Relaxed crystal structures

YPtP (P63/mmc), relaxed in r2SCAN:
{"group": "P6_3/mmc", "cell": {"a": 4.1, "c": 7.834}, "sites": [["Y", "2a", 0, 0, 0], ["Pt", "2c", "1/3", "2/3", 0.25], ["P", "2d", "1/3", "2/3", 0.75]]}

LaRhP (P63/mmc), relaxed in r2SCAN:
{"group": "P6_3/mmc", "cell": {"a": 4.118, "c": 8.438}, "sites": [["La", "2a", 0, 0, 0], ["Rh", "2c", "1/3", "2/3", 0.25], ["P", "2d", "1/3", "2/3", 0.75]]}

ScPtP (P63/mmc), relaxed in r2SCAN:
{"group": "P6_3/mmc", "cell": {"a": 4.009, "c": 7.34}, "sites": [["Sc", "2a", 0, 0, 0], ["Pt", "2c", "1/3", "2/3", 0.25], ["P", "2d", "1/3", "2/3", 0.75]]}
